Relaxed structures from a DFT study of Ta(CH3NCH2)(N(CH3)2) adsorbed on Al-terminated Al3Ta(110)

They can include metastable forms and reference structures, such as a clean host or a free molecule. Learned potentials proposed many of the starting structures, and made any amorphous part.

A slab (Al66C4H11N2Ta19), relaxed in rev-vdW-DF2 with the first 48 atoms held:
102
Lattice="10.8783 0 0 -2.7196 12.8247 0 0 0 25" pbc="T T F"
Al 1.36 2.138 6
Al 4.079 2.138 6
Al 6.799 2.138 6
Al 9.518 2.138 6
Al -1.36 6.412 6
Al 1.36 6.412 6
Al 4.079 6.412 6
Al 6.799 6.412 6
Al -1.36 10.687 6
Al 1.36 10.687 6
Al 4.079 10.687 6
Al 6.799 10.687 6
Al 0 0 7.36
Ta 2.72 0 7.36
Al 5.439 0 7.36
Ta 8.159 0 7.36
Ta 0 4.275 7.36
Al 2.72 4.275 7.36
Ta 5.439 4.275 7.36
Al 8.159 4.275 7.36
Al 0 8.55 7.36
Ta 2.72 8.55 7.36
Al 5.439 8.55 7.36
Ta 8.159 8.55 7.36
Al 1.36 2.138 8.72
Al 4.079 2.138 8.72
Al 6.799 2.138 8.72
Al 9.518 2.138 8.72
Al -1.36 6.412 8.72
Al 1.36 6.412 8.72
Al 4.079 6.412 8.72
Al 6.799 6.412 8.72
Al -1.36 10.687 8.72
Al 1.36 10.687 8.72
Al 4.079 10.687 8.72
Al 6.799 10.687 8.72
Ta 0 0 10.079
Al 2.72 0 10.079
Ta 5.439 0 10.079
Al 8.159 0 10.079
Al 0 4.275 10.079
Ta 2.72 4.275 10.079
Al 5.439 4.275 10.079
Ta 8.159 4.275 10.079
Ta 0 8.55 10.079
Al 2.72 8.55 10.079
Ta 5.439 8.55 10.079
Al 8.159 8.55 10.079
Al 1.357 2.129 11.416
Al 4.077 2.136 11.415
Al 6.801 2.145 11.416
Al 9.519 2.137 11.42
Al -1.36 6.419 11.443
Al 1.359 6.407 11.404
Al 4.079 6.405 11.39
Al 6.795 6.404 11.428
Al -1.359 10.695 11.43
Al 1.36 10.694 11.384
Al 4.08 10.694 11.402
Al 6.798 10.683 11.443
Ta -0.006 4.275 12.792
Ta 5.426 4.288 12.789
Ta 2.726 8.549 12.772
Ta 8.154 8.549 12.763
Ta 0.006 12.807 12.796
Ta 5.44 12.821 12.791
Al 0.013 8.572 12.941
Al 5.448 0.022 12.992
Al 2.704 4.255 12.992
Al 8.158 4.311 13.038
Al 5.433 8.522 12.957
Al 8.162 12.793 13.031
Al 1.35 6.411 14.043
Al 4.02 6.388 14.007
Al 1.413 10.708 13.992
Al 4.074 10.691 14.035
Al 1.358 2.129 14.06
Al 4.077 2.138 14.053
Al 6.794 2.147 14.058
Al 9.513 2.135 14.056
Al -1.336 6.439 14.145
Al 6.768 10.695 14.15
Al 6.733 6.356 14.186
Al -1.295 10.708 14.186
Ta 8.087 8.603 15.434
H 5.165 8.284 15.979
N 6.868 6.942 16.055
H 0.275 8.668 16.052
N -1.368 10.028 16.147
C 6.175 8.156 16.394
H 7.958 5.269 16.733
C -0.118 9.463 16.701
H 8.086 11.521 16.685
H 0.654 10.251 16.797
C 7.18 5.961 17.095
C -1.855 11.088 17.061
H -1.102 11.895 17.136
H 6.282 5.377 17.361
H 6.21 8.401 17.472
H -0.295 9.042 17.709
H 7.553 6.456 18.01
H -2.03 10.685 18.074

A slab (Al66C4H11N2Ta19), relaxed in rev-vdW-DF2 with the first 48 atoms held:
102
Lattice="10.8783 0 0 -2.7196 12.8247 0 0 0 25" pbc="T T F"
Al 1.36 2.138 6
Al 4.079 2.138 6
Al 6.799 2.138 6
Al 9.518 2.138 6
Al -1.36 6.412 6
Al 1.36 6.412 6
Al 4.079 6.412 6
Al 6.799 6.412 6
Al -1.36 10.687 6
Al 1.36 10.687 6
Al 4.079 10.687 6
Al 6.799 10.687 6
Al 0 0 7.36
Ta 2.72 0 7.36
Al 5.439 0 7.36
Ta 8.159 0 7.36
Ta 0 4.275 7.36
Al 2.72 4.275 7.36
Ta 5.439 4.275 7.36
Al 8.159 4.275 7.36
Al 0 8.55 7.36
Ta 2.72 8.55 7.36
Al 5.439 8.55 7.36
Ta 8.159 8.55 7.36
Al 1.36 2.138 8.72
Al 4.079 2.138 8.72
Al 6.799 2.138 8.72
Al 9.518 2.138 8.72
Al -1.36 6.412 8.72
Al 1.36 6.412 8.72
Al 4.079 6.412 8.72
Al 6.799 6.412 8.72
Al -1.36 10.687 8.72
Al 1.36 10.687 8.72
Al 4.079 10.687 8.72
Al 6.799 10.687 8.72
Ta 0 0 10.079
Al 2.72 0 10.079
Ta 5.439 0 10.079
Al 8.159 0 10.079
Al 0 4.275 10.079
Ta 2.72 4.275 10.079
Al 5.439 4.275 10.079
Ta 8.159 4.275 10.079
Ta 0 8.55 10.079
Al 2.72 8.55 10.079
Ta 5.439 8.55 10.079
Al 8.159 8.55 10.079
Al 1.354 2.144 11.412
Al 4.076 2.142 11.418
Al 6.797 2.13 11.417
Al 9.512 2.133 11.413
Al -1.357 6.405 11.405
Al 4.083 6.408 11.431
Al 6.801 6.402 11.386
Al -1.356 10.687 11.398
Al 1.357 10.691 11.41
Al 4.083 10.696 11.446
Al 6.798 10.697 11.407
Al 1.356 6.421 11.471
Ta 2.745 8.581 12.738
Ta 2.702 0.004 12.784
Ta -0.018 4.274 12.771
Ta 5.434 4.285 12.807
Ta 8.166 8.54 12.77
Ta 5.433 12.814 12.788
Al 5.461 8.542 12.938
Al 10.863 0.011 12.986
Al 8.154 4.243 12.982
Al 2.708 4.288 13.012
Al 2.718 12.787 13.005
Al 0.013 8.534 13.056
Al 9.504 2.132 14.048
Al 6.83 6.388 13.993
Al 9.492 6.389 14.047
Al -1.42 10.699 14.014
Al 6.792 10.695 14.04
Al 1.344 2.139 14.05
Al 4.069 2.13 14.061
Al 6.785 2.13 14.061
Al 1.246 10.77 14.137
Al 4.099 6.387 14.191
Al 4.103 10.66 14.226
Al 1.273 6.282 14.283
Ta 2.503 8.426 15.309
H 5.658 8.564 15.88
N 1.743 10.307 15.98
N 4.061 7.167 16.104
C 3.166 10.658 16.177
H 3.302 11.75 16.305
C 5.298 7.808 16.592
H 6.1 7.058 16.74
H 2.728 5.651 16.79
H -0.15 10.12 16.891
C 3.653 6.152 17.106
H 3.582 10.189 17.096
C 0.849 10.524 17.122
H 4.449 5.392 17.215
H 0.749 11.603 17.338
H 5.119 8.299 17.567
H 1.233 10.021 18.027
H 3.487 6.617 18.093

A slab (Al66C4H11N2Ta19), relaxed in rev-vdW-DF2 with the first 48 atoms held:
102
Lattice="10.8783 0 0 -2.7196 12.8247 0 0 0 25" pbc="T T F"
Al 1.36 2.138 6
Al 4.079 2.138 6
Al 6.799 2.138 6
Al 9.518 2.138 6
Al -1.36 6.412 6
Al 1.36 6.412 6
Al 4.079 6.412 6
Al 6.799 6.412 6
Al -1.36 10.687 6
Al 1.36 10.687 6
Al 4.079 10.687 6
Al 6.799 10.687 6
Al 0 0 7.36
Ta 2.72 0 7.36
Al 5.439 0 7.36
Ta 8.159 0 7.36
Ta 0 4.275 7.36
Al 2.72 4.275 7.36
Ta 5.439 4.275 7.36
Al 8.159 4.275 7.36
Al 0 8.55 7.36
Ta 2.72 8.55 7.36
Al 5.439 8.55 7.36
Ta 8.159 8.55 7.36
Al 1.36 2.138 8.72
Al 4.079 2.138 8.72
Al 6.799 2.138 8.72
Al 9.518 2.138 8.72
Al -1.36 6.412 8.72
Al 1.36 6.412 8.72
Al 4.079 6.412 8.72
Al 6.799 6.412 8.72
Al -1.36 10.687 8.72
Al 1.36 10.687 8.72
Al 4.079 10.687 8.72
Al 6.799 10.687 8.72
Ta 0 0 10.079
Al 2.72 0 10.079
Ta 5.439 0 10.079
Al 8.159 0 10.079
Al 0 4.275 10.079
Ta 2.72 4.275 10.079
Al 5.439 4.275 10.079
Ta 8.159 4.275 10.079
Ta 0 8.55 10.079
Al 2.72 8.55 10.079
Ta 5.439 8.55 10.079
Al 8.159 8.55 10.079
Al 1.357 2.144 11.429
Al 4.079 2.136 11.432
Al 6.801 2.142 11.399
Al 9.521 2.14 11.393
Al 1.359 6.409 11.415
Al 4.077 6.41 11.414
Al 6.796 6.415 11.413
Al 9.515 6.418 11.414
Al 1.358 10.682 11.404
Al 4.082 10.683 11.4
Al 6.801 10.683 11.406
Al -1.358 10.688 11.466
Ta 2.736 0.014 12.751
Ta 8.166 -0.001 12.779
Ta -0.013 4.264 12.79
Ta 5.432 4.272 12.788
Ta 2.711 8.553 12.795
Ta 8.151 8.56 12.792
Al 5.46 0 12.944
Al 0.012 0.007 12.986
Al 2.715 4.243 13.031
Al 8.143 4.293 12.989
Al 5.434 8.544 12.998
Al -0.012 8.553 13.006
Al 6.793 2.146 14.036
Al 9.461 2.157 14.007
Al 1.362 10.668 14.048
Al 4.09 10.682 14.03
Al 6.783 10.68 14.043
Al 4.101 2.124 14.111
Al 1.35 6.404 14.057
Al 4.069 6.409 14.053
Al 6.794 6.419 14.05
Al 9.515 6.408 14.054
Al 1.294 2.191 14.19
Al -1.384 10.652 14.223
Ta -0.076 12.797 15.489
H 10.605 0.282 16.041
H 5.97 0.244 16.138
N 1.41 1.641 16.066
C 0.727 0.44 16.467
H 2.546 3.31 16.682
N 1.405 12.239 16.693
H 3.361 11.448 16.891
C 2.823 12.417 16.912
C 1.763 2.641 17.076
H 0.88 3.247 17.345
H -0.303 11.235 17.465
H 0.743 0.272 17.557
H 1.229 10.365 17.695
C 0.776 11.372 17.694
H 5.724 0.051 17.902
H 2.148 2.158 17.992
H 0.857 11.809 18.706

A slab (Al66C4H11N2Ta19), relaxed in rev-vdW-DF2 with the first 48 atoms held:
102
Lattice="10.8783 0 0 -2.7196 12.8247 0 0 0 25" pbc="T T F"
Al 1.36 2.138 6
Al 4.079 2.138 6
Al 6.799 2.138 6
Al 9.518 2.138 6
Al -1.36 6.412 6
Al 1.36 6.412 6
Al 4.079 6.412 6
Al 6.799 6.412 6
Al -1.36 10.687 6
Al 1.36 10.687 6
Al 4.079 10.687 6
Al 6.799 10.687 6
Al 0 0 7.36
Ta 2.72 0 7.36
Al 5.439 0 7.36
Ta 8.159 0 7.36
Ta 0 4.275 7.36
Al 2.72 4.275 7.36
Ta 5.439 4.275 7.36
Al 8.159 4.275 7.36
Al 0 8.55 7.36
Ta 2.72 8.55 7.36
Al 5.439 8.55 7.36
Ta 8.159 8.55 7.36
Al 1.36 2.138 8.72
Al 4.079 2.138 8.72
Al 6.799 2.138 8.72
Al 9.518 2.138 8.72
Al -1.36 6.412 8.72
Al 1.36 6.412 8.72
Al 4.079 6.412 8.72
Al 6.799 6.412 8.72
Al -1.36 10.687 8.72
Al 1.36 10.687 8.72
Al 4.079 10.687 8.72
Al 6.799 10.687 8.72
Ta 0 0 10.079
Al 2.72 0 10.079
Ta 5.439 0 10.079
Al 8.159 0 10.079
Al 0 4.275 10.079
Ta 2.72 4.275 10.079
Al 5.439 4.275 10.079
Ta 8.159 4.275 10.079
Ta 0 8.55 10.079
Al 2.72 8.55 10.079
Ta 5.439 8.55 10.079
Al 8.159 8.55 10.079
Al 1.358 2.133 11.404
Al 4.082 2.133 11.401
Al 6.801 2.133 11.406
Al 1.359 6.411 11.432
Al 4.081 6.417 11.399
Al 6.801 6.415 11.393
Al 9.515 6.419 11.429
Al -1.361 10.684 11.415
Al 1.357 10.685 11.414
Al 4.076 10.69 11.413
Al 6.795 10.693 11.414
Al 9.52 2.138 11.466
Ta 2.711 0.004 12.795
Ta 8.15 0.01 12.792
Ta 0.015 4.289 12.751
Ta 5.446 4.274 12.779
Ta 2.712 8.547 12.788
Ta 8.145 8.54 12.79
Al 2.74 4.274 12.944
Al 10.866 0.003 13.005
Al 8.17 4.282 12.986
Al -0.005 8.518 13.031
Al 5.423 8.568 12.989
Al 2.714 12.818 12.998
Al 1.361 2.118 14.049
Al 4.089 2.132 14.03
Al 6.782 2.13 14.043
Al 4.072 6.42 14.037
Al 6.741 6.432 14.006
Al 1.381 6.398 14.111
Al -1.37 10.679 14.057
Al 1.349 10.684 14.053
Al 4.074 10.693 14.05
Al 6.795 10.683 14.054
Al 9.493 2.101 14.223
Al 9.452 6.467 14.191
Ta -0.08 4.247 15.489
H 7.881 4.561 16.043
H 3.249 4.51 16.15
N 9.567 5.917 16.066
C 8.883 4.716 16.467
N 1.398 3.688 16.698
H -0.182 7.59 16.683
H 3.349 2.888 16.904
C 2.815 3.86 16.922
C -0.959 6.916 17.078
H 9.034 7.517 17.349
H -0.315 2.686 17.461
H 8.9 4.547 17.557
H 1.214 1.815 17.701
C 0.762 2.823 17.697
H 2.994 4.319 17.913
H -0.569 6.434 17.991
H 0.838 3.26 18.709

A slab (Al66C4H11N2Ta19), relaxed in rev-vdW-DF2 with the first 48 atoms held:
102
Lattice="10.8783 0 0 -2.7196 12.8247 0 0 0 25" pbc="T T F"
Al 1.36 2.138 6
Al 4.079 2.138 6
Al 6.799 2.138 6
Al 9.518 2.138 6
Al -1.36 6.412 6
Al 1.36 6.412 6
Al 4.079 6.412 6
Al 6.799 6.412 6
Al -1.36 10.687 6
Al 1.36 10.687 6
Al 4.079 10.687 6
Al 6.799 10.687 6
Al 0 0 7.36
Ta 2.72 0 7.36
Al 5.439 0 7.36
Ta 8.159 0 7.36
Ta 0 4.275 7.36
Al 2.72 4.275 7.36
Ta 5.439 4.275 7.36
Al 8.159 4.275 7.36
Al 0 8.55 7.36
Ta 2.72 8.55 7.36
Al 5.439 8.55 7.36
Ta 8.159 8.55 7.36
Al 1.36 2.138 8.72
Al 4.079 2.138 8.72
Al 6.799 2.138 8.72
Al 9.518 2.138 8.72
Al -1.36 6.412 8.72
Al 1.36 6.412 8.72
Al 4.079 6.412 8.72
Al 6.799 6.412 8.72
Al -1.36 10.687 8.72
Al 1.36 10.687 8.72
Al 4.079 10.687 8.72
Al 6.799 10.687 8.72
Ta 0 0 10.079
Al 2.72 0 10.079
Ta 5.439 0 10.079
Al 8.159 0 10.079
Al 0 4.275 10.079
Ta 2.72 4.275 10.079
Al 5.439 4.275 10.079
Ta 8.159 4.275 10.079
Ta 0 8.55 10.079
Al 2.72 8.55 10.079
Ta 5.439 8.55 10.079
Al 8.159 8.55 10.079
Al 1.356 2.147 11.445
Al 4.083 2.141 11.411
Al 6.796 2.136 11.397
Al 9.52 2.147 11.408
Al -1.355 6.42 11.416
Al 1.362 6.41 11.42
Al 4.083 6.405 11.414
Al 6.805 6.414 11.412
Al -1.364 10.684 11.432
Al 4.077 10.68 11.406
Al 6.797 10.677 11.385
Al 1.364 10.694 11.47
Ta 2.695 0.031 12.739
Ta 0.003 4.276 12.795
Ta 5.46 4.268 12.777
Ta 2.737 8.541 12.779
Ta 8.163 8.567 12.798
Ta 5.432 12.816 12.769
Al 8.138 12.821 12.941
Al 2.721 4.234 13.003
Al 8.172 4.289 12.989
Al 5.445 8.518 12.982
Al 0.011 8.563 13.012
Al 2.707 12.806 13.057
Al 6.859 2.147 14.014
Al 9.526 2.149 14.039
Al 4.108 10.663 14.048
Al 6.771 10.665 13.993
Al 4.195 2.219 14.138
Al -1.348 6.412 14.058
Al 1.377 6.408 14.061
Al 4.091 6.4 14.054
Al 6.811 6.411 14.051
Al 1.336 2.11 14.226
Al -1.381 10.666 14.192
Al 1.447 10.554 14.281
Ta 0.223 12.702 15.31
H 10.667 0.019 15.883
N 3.695 1.761 15.981
N -1.336 11.446 16.106
C 2.271 2.108 16.176
H 2.132 3.199 16.309
C 8.305 12.085 16.594
H 7.503 11.335 16.737
H -0.006 9.925 16.791
H 5.585 1.575 16.898
H 1.855 1.633 17.092
C 4.586 1.981 17.125
C -0.927 10.431 17.109
H -1.727 9.676 17.225
H 4.687 3.06 17.337
H -2.395 12.574 17.57
H 4.198 1.482 18.029
H -0.754 10.899 18.094
